Relaxed structures from a DFT study of the etch step *NH2 + *NH → *N + NH3(g) (NH3 forming from NH2 and a neighbouring NH; once the site has reacted with 3 HCl) on bare AlN(10-10)

They can include metastable forms and reference structures, such as a clean host or a free molecule. Learned potentials proposed many of the starting structures, and made any amorphous part.

A slab (Al48Cl3N47), relaxed in r2SCAN+rVV10 with the first 48 atoms held:
98
Lattice="10.556 0 0 -4.6852 8.7729 0 0 0 25" pbc="T T F"
N 8.3 0.931 6.001
N 0.482 2.393 6
N 3.22 3.856 6
N 5.958 5.318 6
N -1.861 6.78 6
N 0.877 8.242 6
Al 1.306 0.851 6.201
Al 4.044 2.313 6.201
Al 6.782 3.775 6.202
Al -1.037 5.237 6.201
Al 1.701 6.699 6.201
Al 4.439 8.161 6.201
Al 6.656 0.716 6.763
N 3.024 0.928 6.84
Al -1.162 2.178 6.763
N 5.762 2.39 6.84
Al 1.576 3.64 6.763
N -2.057 3.853 6.84
Al 4.313 5.102 6.763
N 0.681 5.315 6.84
Al -3.505 6.564 6.763
N 3.419 6.777 6.84
Al -0.767 8.026 6.763
N -4.399 8.239 6.84
N 6.92 0.221 8.64
N -0.898 1.683 8.64
N 1.84 3.146 8.64
N 4.577 4.608 8.64
N -3.241 6.07 8.64
N -0.503 7.532 8.64
Al -0.009 0.019 8.68
Al 2.728 1.482 8.68
Al 5.466 2.944 8.681
Al -2.352 4.406 8.681
Al 0.386 5.868 8.68
Al 3.124 7.33 8.68
Al 5.277 0.003 9.512
N 1.644 0.218 9.535
Al 8.015 1.465 9.512
N 4.381 1.68 9.535
Al 0.197 2.927 9.512
N 7.119 3.143 9.536
Al 2.934 4.389 9.512
N -0.699 4.605 9.535
Al 5.673 5.851 9.512
N 2.039 6.067 9.535
Al -2.146 7.314 9.512
N 4.777 7.529 9.535
Al 1.363 0.751 11.333
N 8.306 0.946 11.332
Al 4.122 2.208 11.326
N 0.485 2.419 11.326
Al 6.82 3.668 11.33
N 3.206 3.861 11.315
Al -0.985 5.136 11.33
N 5.951 5.356 11.318
Al 1.765 6.599 11.329
N -1.893 6.804 11.339
Al 4.493 8.033 11.325
N 0.844 8.267 11.331
Al 6.641 0.74 12.197
Al -1.167 2.234 12.179
N 5.753 2.401 12.207
Al 1.566 3.687 12.217
N 8.479 3.87 12.171
Al 4.294 5.136 12.191
N 0.677 5.33 12.162
N 3.403 6.812 12.2
Al -0.804 8.028 12.239
N -4.387 8.274 12.238
N 2.987 0.958 12.257
Al 7.04 6.565 12.287
Al 2.918 1.736 13.944
N 4.597 4.571 13.924
Al 5.594 8.746 13.924
N 6.93 0.182 14.034
N -0.854 1.726 14.022
Al 8.142 4.292 13.988
Al 0.522 5.828 13.974
N -0.478 7.466 14.009
Al 5.501 2.927 14.091
N 1.825 3.197 14.098
N 7.288 5.996 14.09
Al 3.135 7.271 14.09
Al 5.202 0.056 14.696
Al 7.975 1.536 14.712
N 7.145 3.068 14.844
N -0.795 4.777 14.793
N 2.066 6.036 14.84
N 4.789 7.506 14.848
N 4.414 1.636 14.86
Al 3.02 4.534 14.937
Al 5.571 5.867 14.905
Al 0.11 3.13 14.978
Al -1.719 6.489 15.036
Cl 4.507 4.846 16.778
Cl -2.162 7.536 16.826
Cl 0.425 2.326 16.925
